Relaxed structures: BiYO3/Sr0.5Pb0.5HfO3 on Sr0.5Pb0.5HfO3(001)

Each layer is strained to the substrate's lattice, and an alloy is one ordered cell. In a superlattice, the layers' middles were held while the interfaces relaxed.

Bulk BiYO3, strained in its (001) plane, started from a⁻a⁻c⁺ tilts (BiYO3), relaxed in r2SCAN:
{"group": "Pnma", "cell": {"a": 5.797, "b": 8.672, "c": 5.797}, "sites": [["Bi", "4c", 0.036, 0.75, 0.4876], ["O", "4c", 0.0423, 0.25, 0.143], ["O", "8d", 0.1771, 0.0705, 0.6714], ["Y", "4a", 0, 0, 0]]}

Bulk BiYO3, strained in its (001) plane, started from a⁻a⁻c⁻ tilts (BiYO3), relaxed in r2SCAN:
{"group": "Imma", "cell": {"a": 5.797, "b": 8.854, "c": 5.797}, "sites": [["Bi", "4e", 0, 0.25, 0.5385], ["O", "4e", 0, 0.25, 0.1392], ["O", "8g", 0.25, 0.0884, 0.75], ["Y", "4a", 0, 0, 0]]}

A superlattice of the two layers (11 Bi, 13 Hf, 72 O, 6 Pb, 7 Sr and 11 Y atoms), relaxed in r2SCAN:
120
Lattice="5.797 0 0 0 5.797 0 0 0 50.478" pbc="T T T"
Hf 2.836 2.904 0.07
Y 0.05 5.709 0.071
O 3.923 1.145 0.546
O 4.644 3.904 0.601
Bi 5.724 2.627 2.148
O 2.163 3.091 2.133
Bi 2.946 5.597 2.079
O 0.799 0.233 2.228
O 3.983 1.067 3.633
O 4.833 3.898 3.715
Y 2.933 2.885 4.318
Y 5.792 5.77 4.353
O 1.024 1.852 4.941
O 1.942 4.765 4.932
Bi 2.823 0.202 6.503
O 3.744 2.638 6.502
Bi 0.086 3.091 6.485
O 4.963 5.542 6.515
O 0.994 1.872 8.061
O 1.905 4.77 8.061
Y 0 0 8.672
Y 2.898 2.898 8.672
O 3.892 1.027 9.284
O 4.803 3.925 9.284
O 0.829 0.245 10.84
Bi 5.725 2.69 10.84
O 2.07 3.143 10.84
Bi 2.971 5.588 10.84
O 3.892 1.027 12.397
O 4.803 3.925 12.397
Y 0 0 13.008
Y 2.898 2.898 13.008
O 0.994 1.872 13.62
O 1.905 4.77 13.62
Bi 2.826 0.209 15.176
O 3.727 2.654 15.176
Bi 0.072 3.107 15.176
O 4.968 5.552 15.176
O 1.005 1.866 16.724
O 1.913 4.778 16.743
Y 2.899 2.898 17.344
Y 0.001 0.005 17.35
O 3.909 1.046 17.999
O 4.82 3.915 17.959
O 0.82 0.236 19.514
Bi 5.719 2.711 19.531
O 2.047 3.157 19.499
Bi 2.95 5.58 19.516
O 4.754 3.901 21.088
O 3.722 0.895 21.235
Y 5.759 0.025 21.697
Y 2.855 2.889 21.709
O 1.049 1.773 22.344
O 1.54 4.491 22.432
Bi 0.202 3.236 23.805
Sr 2.799 0.215 23.879
O 3.48 2.771 23.88
O 5.219 5.564 23.904
O 1.279 1.605 25.51
O 1.547 4.462 25.53
Hf 5.734 0.07 25.88
Hf 2.939 2.906 25.873
O 4.109 1.242 26.227
O 4.445 4.23 26.292
O 2.517 2.978 27.942
Pb 5.769 3.041 27.944
O 0.398 5.702 27.934
Sr 2.918 5.676 27.987
O 4.501 4.191 29.688
O 4.144 1.24 29.759
Hf 0.001 0.034 29.992
Hf 2.895 2.896 29.988
O 1.32 1.574 30.307
O 1.626 4.517 30.272
Sr 2.872 0.129 32.041
O 3.289 2.863 32.044
Pb 0.034 3.042 32.032
O 5.409 5.679 32.041
O 1.295 1.605 33.762
O 1.647 4.544 33.836
Hf 0 0 34.09
Hf 2.898 2.898 34.09
O 4.15 1.253 34.344
O 4.502 4.192 34.419
O 0.391 0.072 36.139
Pb 5.75 2.822 36.139
O 2.515 2.939 36.139
Sr 2.923 5.671 36.139
O 4.15 1.253 37.933
O 4.502 4.192 37.859
Hf 0 0 38.187
Hf 2.898 2.898 38.187
O 1.647 4.544 38.441
O 1.295 1.605 38.516
Sr 2.874 0.126 40.236
O 3.282 2.858 40.236
Pb 0.047 2.975 40.236
O 5.406 5.725 40.236
O 1.29 1.623 41.966
O 1.648 4.562 42.033
Hf 2.9 2.915 42.289
Hf 5.794 5.788 42.276
O 4.167 1.286 42.55
O 4.481 4.226 42.607
O 0.392 0.157 44.326
Pb 5.755 2.708 44.33
O 2.511 2.949 44.34
Sr 2.924 5.696 44.332
O 4.215 1.355 46.062
O 4.425 4.291 46.095
Hf 2.897 2.924 46.384
Hf 0.002 5.764 46.371
O 1.641 4.562 46.624
O 1.334 1.598 46.671
Sr 2.888 0.154 48.359
O 5.386 0.226 48.391
Pb 0 2.693 48.394
O 3.249 2.768 48.495
O 1.145 1.833 50.23
O 1.986 4.72 50.273
